Relaxed structures: I41/amd CaCrO4(101) on I4/mmm Ba2SnO4(001)

3 cells of CaCrO4(101) on 6 of Ba2SnO4(001), with [1-1-1] along [1-10]; the film is strained by +3.5% and −3.7% in the plane and −0.1% along its normal. The learned potential PET-MAD placed the film on the substrate, for up to three pairs of terminations. DFT then relaxed up to 6 Å on each side of the interface, with the rest of the substrate held and the rest of the film rigid, and the same atoms of each slab alone.

The interface (36 Ba, 24 Ca, 24 Cr, 168 O and 18 Sn atoms), relaxed in r2SCAN+rVV10:
270
Lattice="4.1438 4.1438 0 -12.4314 12.4314 0 0 0 50.4" pbc="T T F"
O -0.004 0.003 6.866
O -4.148 4.147 6.866
O -0.004 4.147 6.866
O -8.292 8.291 6.866
O -4.148 8.291 6.866
O -8.292 12.435 6.866
Ba -2.071 2.072 6.964
Ba 2.072 2.072 6.964
Ba -6.215 6.216 6.964
Ba -2.071 6.216 6.964
Ba -10.359 10.36 6.964
Ba -6.215 10.36 6.964
O -0.002 2.074 8.908
O -2.075 4.144 8.908
Sn -0.004 4.145 8.905
O 2.069 4.145 8.908
Sn 4.14 4.145 8.905
O -4.146 6.217 8.908
O -0.002 6.217 8.908
O -6.219 8.288 8.908
Sn -4.147 8.289 8.905
O -2.075 8.288 8.908
Sn -0.004 8.289 8.905
O -8.29 10.361 8.908
O -4.146 10.361 8.908
O -10.362 12.432 8.908
Sn -8.291 12.433 8.905
O -6.219 12.432 8.908
Sn -4.148 12.433 8.905
O -8.29 14.505 8.908
Ba 2.067 2.071 10.85
Ba -2.076 6.215 10.85
Ba 2.067 6.215 10.85
Ba -6.22 10.359 10.85
Ba -2.076 10.359 10.85
Ba -6.22 14.503 10.85
O -0.001 0.005 10.974
O -4.145 4.149 10.974
O -0.001 4.149 10.974
O -8.288 8.293 10.974
O -4.145 8.293 10.974
O -8.288 12.436 10.974
O -2.072 2.072 13.471
O 2.072 2.072 13.471
O -6.216 6.216 13.471
O -2.072 6.216 13.471
O -10.36 10.36 13.471
O -6.216 10.36 13.471
Ba 0 0 13.595
Ba -4.144 4.144 13.595
Ba 0 4.144 13.595
Ba -8.288 8.288 13.595
Ba -4.144 8.288 13.595
Ba -8.288 12.431 13.595
Sn -2.072 2.072 15.542
O 0 2.072 15.542
Sn 2.072 2.072 15.542
O -2.072 4.144 15.542
O 2.072 4.144 15.542
Sn -6.216 6.216 15.542
O -4.144 6.216 15.542
Sn -2.072 6.216 15.542
O 0 6.216 15.542
O -6.216 8.288 15.542
O -2.072 8.288 15.542
Sn -10.36 10.36 15.542
O -8.288 10.36 15.542
Sn -6.216 10.36 15.542
O -4.144 10.36 15.542
O -10.36 12.431 15.542
O -6.216 12.431 15.542
O -8.288 14.503 15.542
Ba 0 0 17.488
Ba -4.144 4.144 17.488
Ba 0 4.144 17.488
Ba -8.288 8.288 17.488
Ba -4.144 8.288 17.488
Ba -8.288 12.431 17.488
O -2.072 2.072 17.612
O 2.072 2.072 17.612
O -6.216 6.216 17.612
O -2.072 6.216 17.612
O -10.36 10.36 17.612
O -6.216 10.36 17.612
O 0.037 4.132 20.067
O -4.098 8.275 20.115
O -0.089 8.292 20.133
O -8.246 8.366 20.135
O -8.267 12.412 20.102
O -8.319 16.541 20.106
Ba 2.063 2.062 20.238
Ba -2.084 6.232 20.234
Ba 2.026 6.167 20.217
Ba -10.335 10.376 20.245
Ba -6.203 10.39 20.243
Ba -6.181 6.234 20.258
O -2.095 4.131 22.003
O -0.078 2.038 22.1
Sn -0.075 4.072 22.131
O -4.086 10.382 22.127
O 2.001 4.078 22.238
O -0.041 6.148 22.203
Sn -8.257 8.325 22.191
O -6.159 8.349 22.218
Sn -4.103 8.335 22.185
Sn 0.004 8.273 22.195
O -10.331 12.454 22.187
Sn -8.271 12.476 22.176
O -6.207 12.47 22.181
O -8.267 14.503 22.151
Sn -8.296 16.554 22.158
O -4.165 6.259 22.258
O -2.06 8.297 22.271
O -8.263 10.417 22.265
Ba 1.91 5.969 24.112
Ba -2.114 6.201 24.127
Ba -6.171 10.456 24.119
O -12.41 12.447 24.14
Ba 1.978 2.079 24.233
O -0.206 3.956 24.235
O -3.927 4.079 24.179
Ba -6.144 6.379 24.221
Ba -10.3 10.455 24.2
O -4.127 12.369 24.18
O -4.087 8.412 24.305
O -8.254 12.561 24.288
Ca -0.888 3.621 26.363
O -0.531 1.323 26.548
O -0.726 5.835 26.459
O -1.577 8.302 26.474
Ca -3.823 8.552 26.475
Ca -8.207 12.828 26.473
O -6.246 8.336 26.628
O -7.482 10.686 26.644
O -8.372 15.202 26.583
O -10.454 12.779 26.702
O -4.151 6.349 26.915
O -5.893 13.368 26.898
O 1.348 3.715 26.954
Cr -12.043 12.527 27.126
O -3.11 3.549 27.205
Cr -0.562 7.264 27.229
O -4.872 10.414 27.284
Cr -6.389 9.751 27.419
Cr 1.053 3.835 28.546
Cr -4.595 6.482 28.483
Cr -6.055 13.493 28.513
O -0.575 3.687 28.703
O -6.181 6.202 28.654
O -0.968 7.099 28.811
O -12.085 12.553 28.779
O -7.672 13.275 28.753
O -4.131 8.016 28.944
O -6.683 9.591 29.016
O -9.64 10.786 29.082
O 1.584 5.263 29.151
O -5.191 12.368 29.341
O 1.871 2.687 29.385
O -3.697 5.475 29.422
Ca -2.778 3.367 29.687
Ca -4.219 10.285 29.687
Ca -9.808 12.99 29.726
Ca 3.079 4.232 30.798
Ca -2.46 6.999 30.786
Ca -8.078 9.733 30.857
O -1.622 4.84 31.226
O -7.147 7.603 31.226
O -8.529 14.509 31.226
O -1.257 2.371 31.263
O -2.638 9.277 31.263
O -8.163 12.04 31.263
O -0.11 7.377 31.57
O -5.635 10.139 31.57
O -11.16 12.902 31.57
O 0.874 4.027 31.939
O -4.651 6.79 31.939
O -6.032 13.696 31.939
Cr -0.751 3.72 32.042
Cr -6.276 6.483 32.042
Cr -7.657 13.389 32.042
Cr -0.445 7.303 33.186
Cr -5.971 10.065 33.186
Cr -11.495 12.828 33.186
O 3.454 4.235 33.287
O -2.071 6.997 33.287
O -7.596 9.76 33.287
O -1.084 3.641 33.659
O -2.465 10.547 33.659
O -7.99 13.31 33.659
O 1.443 1.745 33.966
O -4.082 4.508 33.966
O 0.425 6.183 34.003
O -5.1 8.945 34.003
O -5.463 11.414 33.966
O -10.625 11.708 34.003
Ca 1.321 4.021 34.393
Ca -4.205 6.784 34.393
Ca -5.586 13.69 34.393
Ca -2.511 3.45 35.56
Ca -3.892 10.356 35.56
Ca -9.418 13.119 35.56
O 2.526 5.433 35.949
O -2.999 8.195 35.949
O -8.524 10.958 35.949
O 2.891 2.963 35.986
O -2.634 5.726 35.986
O -8.159 8.488 35.986
O -0.106 3.826 36.293
O -5.631 6.588 36.293
O -7.012 13.495 36.293
O -0.503 7.382 36.662
O -6.028 10.145 36.662
O -11.553 12.907 36.662
Cr 3.398 4.313 36.765
Cr -2.127 7.075 36.765
Cr -7.653 9.838 36.765
Cr -0.441 3.751 37.909
Cr -5.966 6.514 37.909
Cr -7.347 13.42 37.909
O -2.066 3.446 38.01
O -3.448 10.352 38.01
O -8.973 13.115 38.01
O 3.065 4.233 38.382
O -2.461 6.996 38.382
O -7.986 9.758 38.382
O 0.43 2.631 38.726
O 0.066 5.1 38.689
O -5.095 5.394 38.726
O -5.459 7.863 38.689
O -6.477 12.3 38.726
O -6.84 14.769 38.689
Ca -0.084 7.393 39.137
Ca -5.609 10.155 39.137
Ca -11.134 12.918 39.137
Ca 1.672 4.119 40.266
Ca -3.853 6.882 40.266
Ca -9.378 9.644 40.266
O -3.025 4.775 40.639
O -4.406 11.681 40.639
O -9.931 14.444 40.639
O 1.521 6.36 40.724
O -4.004 9.123 40.724
O -9.529 11.885 40.724
O -0.046 0.441 41.171
O -0.506 3.88 41.242
O -6.031 6.642 41.242
O -1.427 7.348 41.171
O -6.952 10.11 41.171
O -7.412 13.549 41.242
Cr -2.138 3.624 41.402
Cr -3.519 10.531 41.402
Cr -9.045 13.293 41.402
O 2.096 4.214 42.815
Cr 3.729 4.526 42.768
O -3.429 6.976 42.815
Cr -1.796 7.289 42.768
O -8.954 9.739 42.815
Cr -7.321 10.051 42.768
O -2.386 3.621 42.994
O -3.767 10.528 42.994
O -9.293 13.29 42.994
O -0.101 1.79 43.526
Ca -0.05 4.048 43.452
O -0.968 6.112 43.53
Ca -5.575 6.81 43.452
O -1.482 8.696 43.526
O -6.493 8.874 43.53
O -7.007 11.459 43.526
Ca -6.956 13.717 43.452
O -7.874 15.781 43.53

The strained slab of I41/amd CaCrO4(101) alone (24 Ca, 24 Cr and 96 O atoms), relaxed in r2SCAN+rVV10:
144
Lattice="4.1438 4.1438 0 -12.4314 12.4314 0 0 0 30.24" pbc="T T F"
O -0.209 1.357 6.586
Ca -1.109 3.428 6.642
O -1.05 5.685 6.578
O -1.59 8.264 6.586
O -6.575 8.448 6.579
Ca -2.49 10.334 6.642
O -7.115 11.026 6.586
Ca -8.015 13.097 6.642
O -7.957 15.354 6.578
O 1.221 3.834 7.114
O -4.304 6.596 7.114
O -5.686 13.502 7.114
O -3.257 3.275 7.296
Cr -0.744 7.092 7.342
Cr -6.27 9.855 7.342
O -4.638 10.182 7.296
Cr -11.795 12.617 7.342
O -10.163 12.944 7.296
Cr 0.97 3.85 8.705
Cr -4.555 6.612 8.705
Cr -5.937 13.519 8.705
O -0.664 3.609 8.86
O -6.189 6.371 8.861
O -1.112 7.02 8.938
O -6.638 9.782 8.938
O -12.163 12.545 8.938
O -7.571 13.277 8.861
O 1.467 5.26 9.373
O -4.058 8.023 9.373
O -9.583 10.785 9.373
O 1.844 2.699 9.483
O -3.681 5.461 9.483
O -5.063 12.368 9.483
Ca -2.842 3.355 9.839
Ca -4.223 10.262 9.839
Ca -9.748 13.024 9.839
Ca 3.055 4.23 10.963
Ca -2.47 6.992 10.963
Ca -7.995 9.755 10.963
O -1.239 2.379 11.411
O -1.605 4.848 11.374
O -7.13 7.611 11.374
O -2.621 9.285 11.411
O -8.146 12.047 11.411
O -8.511 14.517 11.374
O -0.093 7.385 11.718
O -5.617 10.147 11.718
O -11.143 12.91 11.718
O 0.892 4.035 12.087
O -4.633 6.798 12.087
O -6.015 13.704 12.087
Cr -0.733 3.728 12.19
Cr -6.258 6.491 12.19
Cr -7.639 13.397 12.19
Cr -0.428 7.311 13.334
Cr -5.953 10.073 13.334
Cr -11.478 12.836 13.334
O 3.472 4.243 13.435
O -2.053 7.005 13.435
O -7.578 9.768 13.435
O -1.066 3.649 13.807
O -2.447 10.555 13.807
O -7.972 13.318 13.807
O 1.461 1.753 14.114
O -4.064 4.516 14.114
O -5.446 11.422 14.114
O 0.443 6.191 14.151
O -5.082 8.953 14.151
O -10.607 11.716 14.151
Ca 1.338 4.029 14.541
Ca -4.187 6.792 14.541
Ca -5.568 13.698 14.541
Ca -2.494 3.458 15.708
Ca -3.875 10.364 15.708
Ca -9.4 13.127 15.708
O 2.909 2.971 16.134
O 2.543 5.441 16.097
O -2.616 5.734 16.134
O -2.982 8.203 16.097
O -8.141 8.496 16.134
O -8.507 10.966 16.097
O -0.088 3.834 16.441
O -5.613 6.596 16.441
O -6.994 13.503 16.441
O -0.485 7.39 16.81
O -6.01 10.153 16.81
O -11.535 12.915 16.81
Cr 3.415 4.321 16.913
Cr -2.11 7.083 16.913
Cr -7.635 9.846 16.913
Cr -0.423 3.759 18.057
Cr -5.948 6.522 18.057
Cr -7.33 13.428 18.057
O -2.049 3.454 18.158
O -3.43 10.36 18.158
O -8.955 13.123 18.158
O 3.082 4.241 18.53
O -2.443 7.004 18.53
O -7.968 9.766 18.53
O 0.084 5.108 18.837
O -5.441 7.871 18.837
O -6.823 14.777 18.837
O 0.447 2.639 18.874
O -5.078 5.402 18.874
O -6.459 12.308 18.874
Ca -0.067 7.401 19.285
Ca -5.592 10.163 19.285
Ca -11.117 12.926 19.285
Ca 1.689 4.127 20.414
Ca -3.836 6.89 20.414
Ca -9.361 9.652 20.414
O -3.007 4.783 20.787
O -4.389 11.689 20.787
O -9.914 14.451 20.787
O 1.539 6.368 20.872
O -3.986 9.13 20.872
O -9.511 11.893 20.872
O -0.028 0.449 21.318
O -1.409 7.356 21.318
O -6.934 10.118 21.318
O -0.488 3.888 21.39
O -6.013 6.65 21.39
O -7.395 13.557 21.39
Cr -2.121 3.632 21.55
Cr -3.502 10.539 21.55
Cr -9.027 13.301 21.55
Cr 3.747 4.534 22.916
Cr -1.778 7.297 22.916
Cr -7.303 10.059 22.916
O 2.114 4.222 22.963
O -3.411 6.984 22.963
O -8.936 9.747 22.963
O -2.369 3.629 23.142
O -3.75 10.536 23.142
O -9.275 13.298 23.142
Ca -0.032 4.056 23.599
Ca -5.557 6.818 23.599
Ca -6.939 13.725 23.599
O -0.083 1.798 23.674
O -0.95 6.12 23.678
O -1.464 8.704 23.674
O -6.475 8.882 23.678
O -6.989 11.467 23.674
O -7.857 15.788 23.678

The interface (36 Ba, 24 Ca, 24 Cr, 168 O and 18 Sn atoms), relaxed in r2SCAN+rVV10:
270
Lattice="4.1438 4.1438 0 -12.4314 12.4314 0 0 0 53.76" pbc="T T F"
O -0.004 0.003 6.727
O -4.148 4.147 6.727
O -0.004 4.147 6.727
O -8.292 8.291 6.727
O -4.148 8.291 6.727
O -8.292 12.435 6.727
Ba -2.071 2.072 6.825
Ba 2.072 2.072 6.825
Ba -6.215 6.216 6.825
Ba -2.071 6.216 6.825
Ba -10.359 10.36 6.825
Ba -6.215 10.36 6.825
O -0.002 2.074 8.77
O -2.075 4.144 8.769
Sn -0.004 4.145 8.767
O 2.069 4.145 8.769
Sn 4.14 4.145 8.767
O -4.146 6.217 8.77
O -0.002 6.217 8.77
O -6.219 8.288 8.769
Sn -4.147 8.289 8.767
O -2.075 8.288 8.769
Sn -0.004 8.289 8.767
O -8.29 10.361 8.77
O -4.146 10.361 8.77
O -10.362 12.432 8.769
Sn -8.291 12.433 8.767
O -6.219 12.432 8.769
Sn -4.148 12.433 8.767
O -8.29 14.505 8.77
Ba 2.067 2.071 10.712
Ba -2.076 6.215 10.712
Ba 2.067 6.215 10.712
Ba -6.22 10.359 10.712
Ba -2.076 10.359 10.712
Ba -6.22 14.503 10.712
O -0.001 0.005 10.836
O -4.145 4.149 10.836
O -0.001 4.149 10.836
O -8.288 8.293 10.836
O -4.145 8.293 10.836
O -8.288 12.436 10.836
O -2.072 2.072 13.332
O 2.072 2.072 13.332
O -6.216 6.216 13.332
O -2.072 6.216 13.332
O -10.36 10.36 13.332
O -6.216 10.36 13.332
Ba 0 0 13.457
Ba -4.144 4.144 13.457
Ba 0 4.144 13.457
Ba -8.288 8.288 13.457
Ba -4.144 8.288 13.457
Ba -8.288 12.431 13.457
Sn -2.072 2.072 15.403
O 0 2.072 15.403
Sn 2.072 2.072 15.403
O -2.072 4.144 15.403
O 2.072 4.144 15.403
Sn -6.216 6.216 15.403
O -4.144 6.216 15.403
Sn -2.072 6.216 15.403
O 0 6.216 15.403
O -6.216 8.288 15.403
O -2.072 8.288 15.403
Sn -10.36 10.36 15.403
O -8.288 10.36 15.403
Sn -6.216 10.36 15.403
O -4.144 10.36 15.403
O -10.36 12.431 15.403
O -6.216 12.431 15.403
O -8.288 14.503 15.403
Ba 0 0 17.349
Ba -4.144 4.144 17.349
Ba 0 4.144 17.349
Ba -8.288 8.288 17.349
Ba -4.144 8.288 17.349
Ba -8.288 12.431 17.349
O -2.072 2.072 17.474
O 2.072 2.072 17.474
O -6.216 6.216 17.474
O -2.072 6.216 17.474
O -10.36 10.36 17.474
O -6.216 10.36 17.474
O -0.041 0.058 19.982
O 0.042 4.099 19.989
O -4.093 8.276 19.969
O -0.025 8.309 19.968
O -8.259 12.383 19.972
O -4.189 12.457 19.981
Ba -2.057 2.062 20.115
Ba 2.05 2.08 20.111
Ba -2.065 6.225 20.103
Ba -10.35 10.349 20.106
Ba -6.222 10.371 20.105
Ba -2.065 10.351 20.103
O -8.286 14.499 21.95
Sn -4.122 4.147 22.035
O -2.057 4.144 21.987
O -0.003 6.224 21.997
O -6.215 8.29 21.967
Sn -4.143 8.287 22.033
O -4.132 10.357 22.016
O -10.371 12.43 21.995
Sn -8.3 12.436 22.039
O 2.069 4.139 22.107
Sn 0.002 4.154 22.063
O -4.129 6.217 22.052
Sn -8.284 8.284 22.051
O -2.06 8.294 22.107
O -8.297 10.362 22.1
O -6.22 12.428 22.107
Sn -8.295 16.562 22.053
O -0.003 2.068 22.152
Ba -6.204 6.206 24.031
Ba -2.059 6.267 24.035
Ba -6.189 10.325 24.009
Ba -6.22 14.495 24.041
Ba 2.034 2.045 24.063
Ba -2.076 2.096 24.078
O -4.019 4.116 24.061
O -0.051 4.264 24.095
O -8.212 8.243 24.084
O -4.229 8.288 24.062
O -8.403 12.55 24.06
O -8.229 16.418 24.08
O -0.181 1.898 26.279
O -1.842 8.585 26.276
O -7.092 11.353 26.373
Cr -0.645 1.769 27.804
Cr -2.116 8.604 27.85
O 1.88 5.67 27.868
O -9.236 11.136 27.912
Cr -7.613 11.371 27.877
O -3.711 8.378 28.097
O -5.755 5.902 28.532
O 0.227 0.563 28.579
O -0.218 3.162 28.625
O -1.186 7.432 28.617
O -7.176 12.81 28.608
O -6.777 10.197 28.737
Ca -0.138 5.414 29.083
Ca -5.759 8.143 29.14
Ca -7.089 15.073 29.103
Ca 1.228 2.083 30.291
Ca -4.304 4.835 30.274
Ca -5.691 11.747 30.304
O 1.321 4.371 30.643
O 0.876 6.921 30.597
O -4.691 9.669 30.627
O -10.201 12.441 30.608
O -4.264 7.11 30.676
O -9.748 9.892 30.65
O -1.79 5.268 30.884
O -7.362 8.011 30.893
O -8.715 14.935 30.885
O -0.786 1.886 31.34
O -2.188 8.777 31.314
O -7.708 11.567 31.34
Cr 1.737 5.767 31.405
Cr -3.81 8.514 31.402
Cr -9.326 11.291 31.404
Cr -2.117 5.237 32.507
Cr -7.657 7.996 32.523
Cr -9.027 14.905 32.513
O 1.782 2.229 32.636
O -3.74 4.986 32.622
O -5.134 11.897 32.655
O 1.371 5.714 32.987
O -4.154 8.477 32.987
O -9.679 11.239 32.987
O -1.264 4.112 33.33
O -1.627 6.581 33.293
O -6.789 6.875 33.33
O -7.153 9.344 33.293
O -8.17 13.781 33.33
O -8.534 16.25 33.293
Ca -0.369 1.951 33.721
Ca -1.75 8.857 33.721
Ca -7.275 11.62 33.721
Ca -0.057 5.523 34.888
Ca -5.582 8.286 34.888
Ca -6.963 15.192 34.888
O 0.837 3.363 35.276
O -4.688 6.125 35.276
O -0.179 7.8 35.314
O -5.704 10.562 35.314
O -6.07 13.032 35.276
O -11.23 13.325 35.314
O 2.349 5.899 35.62
O -3.176 8.662 35.62
O -8.701 11.424 35.62
O -2.192 5.312 35.989
O -7.717 8.075 35.989
O -9.099 14.981 35.989
Cr 1.708 2.243 36.093
Cr -3.817 5.005 36.093
Cr -5.198 11.911 36.093
Cr 2.014 5.825 37.236
Cr -3.512 8.588 37.236
Cr -9.037 11.35 37.236
O 0.388 5.52 37.338
O -5.137 8.282 37.338
O -10.662 11.045 37.338
O 1.375 2.163 37.709
O -4.15 4.926 37.709
O -5.531 11.832 37.709
O -1.623 3.03 38.016
O -3.004 9.936 38.016
O -8.529 12.699 38.016
O 2.884 4.705 38.053
O -2.641 7.468 38.053
O -8.166 10.23 38.053
Ca -1.746 5.306 38.444
Ca -7.271 8.069 38.444
Ca -8.652 14.975 38.444
Ca -0.052 1.972 39.611
Ca -1.434 8.879 39.611
Ca -6.959 11.641 39.611
O -0.175 4.248 40.036
O -0.54 6.718 39.999
O -5.7 7.011 40.036
O -6.065 9.48 39.999
O -11.59 12.243 39.999
O -7.081 13.917 40.036
O -3.172 5.111 40.343
O -4.553 12.017 40.343
O -10.078 14.78 40.343
O 1.939 5.843 40.685
O -3.586 8.605 40.685
O -9.111 11.368 40.685
Cr 0.321 5.594 40.817
Cr -5.204 8.357 40.817
Cr -10.729 11.119 40.817
Cr 2.003 2.313 41.93
Cr -3.522 5.076 41.93
Cr -4.903 11.982 41.93
O 0.384 2.059 42.009
O -0.998 8.965 42.009
O -6.523 11.728 42.009
O 0.008 5.564 42.432
O -5.518 8.327 42.432
O -11.043 11.089 42.432
O 2.449 3.711 42.645
O -3.076 6.473 42.645
O -8.601 9.236 42.645
O -2.664 3.914 42.702
O -4.045 10.82 42.702
O -9.57 13.583 42.702
Ca -1.633 1.849 43.091
Ca -3.014 8.755 43.091
Ca -8.539 11.518 43.091
Ca -1.603 5.429 44.275
Ca -7.128 8.191 44.275
Ca -8.509 15.098 44.275
O -0.194 0.771 44.731
O -0.645 3.373 44.688
O -1.575 7.677 44.731
O -2.026 10.28 44.688
O -7.1 10.44 44.731
O -7.551 13.042 44.688
O 1.881 2.451 45.24
O -3.645 5.214 45.24
O -5.026 12.12 45.24
Cr 0.285 2.201 45.469
Cr -1.096 9.108 45.469
Cr -6.621 11.87 45.469
O -0.03 2.177 47.008
O -1.411 9.084 47.008
O -6.936 11.846 47.008

The strained slab of I41/amd CaCrO4(101) alone (24 Ca, 24 Cr and 96 O atoms), relaxed in r2SCAN+rVV10:
144
Lattice="4.1438 4.1438 0 -12.4314 12.4314 0 0 0 34.56" pbc="T T F"
O -0.318 1.76 6.941
O -1.701 8.668 6.941
O -7.226 11.431 6.941
Cr -0.667 1.733 8.47
Cr -2.049 8.639 8.47
Cr -7.574 11.401 8.47
O 1.871 5.646 8.673
O -3.654 8.406 8.674
O -9.179 11.168 8.674
O -0.175 3.159 9.222
O -5.702 5.921 9.223
O -7.085 12.828 9.223
O 0.246 0.553 9.269
O -1.134 7.46 9.267
O -6.659 10.223 9.267
Ca -0.155 5.409 9.649
Ca -5.681 8.171 9.649
Ca -7.063 15.077 9.649
Ca 1.228 2.083 10.852
Ca -4.297 4.845 10.851
Ca -5.678 11.751 10.851
O 0.877 6.924 11.243
O -4.648 9.687 11.243
O -10.173 12.449 11.243
O 1.31 4.366 11.295
O -4.215 7.128 11.295
O -9.741 9.89 11.295
O -1.778 5.272 11.515
O -7.303 8.035 11.515
O -8.684 14.941 11.515
O -0.782 1.886 11.949
O -2.164 8.792 11.949
O -7.689 11.554 11.949
Cr 1.742 5.767 12.016
Cr -3.783 8.529 12.016
Cr -9.308 11.291 12.016
Cr -2.104 5.245 13.126
Cr -7.629 8.008 13.126
Cr -9.01 14.914 13.126
O 1.804 2.236 13.255
O -3.721 4.999 13.255
O -5.103 11.905 13.255
O 1.39 5.724 13.602
O -4.135 8.487 13.602
O -9.66 11.249 13.602
O -1.245 4.122 13.945
O -1.608 6.591 13.908
O -6.77 6.885 13.945
O -7.133 9.354 13.908
O -8.151 13.791 13.945
O -8.515 16.26 13.908
Ca -0.35 1.961 14.336
Ca -1.731 8.867 14.336
Ca -7.256 11.63 14.336
Ca -0.037 5.533 15.503
Ca -5.562 8.296 15.503
Ca -6.944 15.202 15.503
O 0.856 3.373 15.891
O -4.669 6.135 15.891
O -0.16 7.809 15.929
O -5.685 10.572 15.929
O -6.05 13.042 15.891
O -11.21 13.334 15.929
O 2.368 5.909 16.235
O -3.157 8.672 16.235
O -8.682 11.434 16.235
O -2.173 5.322 16.604
O -7.698 8.084 16.604
O -9.079 14.991 16.604
Cr 1.728 2.252 16.708
Cr -3.797 5.015 16.708
Cr -5.179 11.921 16.708
Cr 2.033 5.835 17.851
Cr -3.492 8.597 17.851
Cr -9.017 11.36 17.851
O 0.407 5.53 17.953
O -5.118 8.292 17.953
O -10.643 11.055 17.953
O 1.395 2.173 18.325
O -4.131 4.936 18.325
O -5.512 11.842 18.325
O -1.604 3.04 18.631
O -2.985 9.946 18.631
O -8.51 12.709 18.631
O 2.904 4.715 18.668
O -2.622 7.477 18.668
O -8.146 10.24 18.668
Ca -1.726 5.316 19.059
Ca -7.251 8.079 19.059
Ca -8.633 14.985 19.059
Ca -0.033 1.982 20.226
Ca -1.414 8.888 20.226
Ca -6.939 11.651 20.226
O -0.521 6.728 20.614
O -6.046 9.49 20.614
O -11.571 12.253 20.614
O -0.156 4.258 20.652
O -5.681 7.021 20.652
O -7.062 13.927 20.652
O -3.153 5.12 20.958
O -4.534 12.027 20.958
O -10.059 14.789 20.958
O 1.958 5.853 21.301
O -3.567 8.615 21.301
O -9.092 11.378 21.301
Cr 0.34 5.604 21.432
Cr -5.185 8.367 21.432
Cr -10.71 11.129 21.432
Cr 2.023 2.323 22.545
Cr -3.502 5.085 22.545
Cr -4.884 11.992 22.545
O 0.403 2.069 22.625
O -0.978 8.975 22.625
O -6.503 11.738 22.625
O 0.027 5.574 23.047
O -5.498 8.337 23.047
O -11.023 11.099 23.047
O 2.468 3.721 23.261
O -2.644 3.924 23.317
O -3.057 6.483 23.261
O -8.582 9.246 23.261
O -4.026 10.83 23.317
O -9.551 13.593 23.317
Ca -1.614 1.859 23.706
Ca -2.995 8.765 23.706
Ca -8.52 11.528 23.706
Ca -1.584 5.439 24.89
Ca -7.109 8.201 24.89
Ca -8.49 15.108 24.89
O -0.175 0.78 25.346
O -0.626 3.383 25.303
O -1.556 7.687 25.346
O -2.007 10.29 25.303
O -7.081 10.449 25.346
O -7.532 13.052 25.303
O 1.9 2.461 25.855
O -3.625 5.224 25.855
O -5.007 12.13 25.855
Cr 0.305 2.211 26.084
Cr -1.076 9.118 26.084
Cr -6.602 11.88 26.084
O -0.01 2.187 27.623
O -1.392 9.094 27.623
O -6.917 11.856 27.623
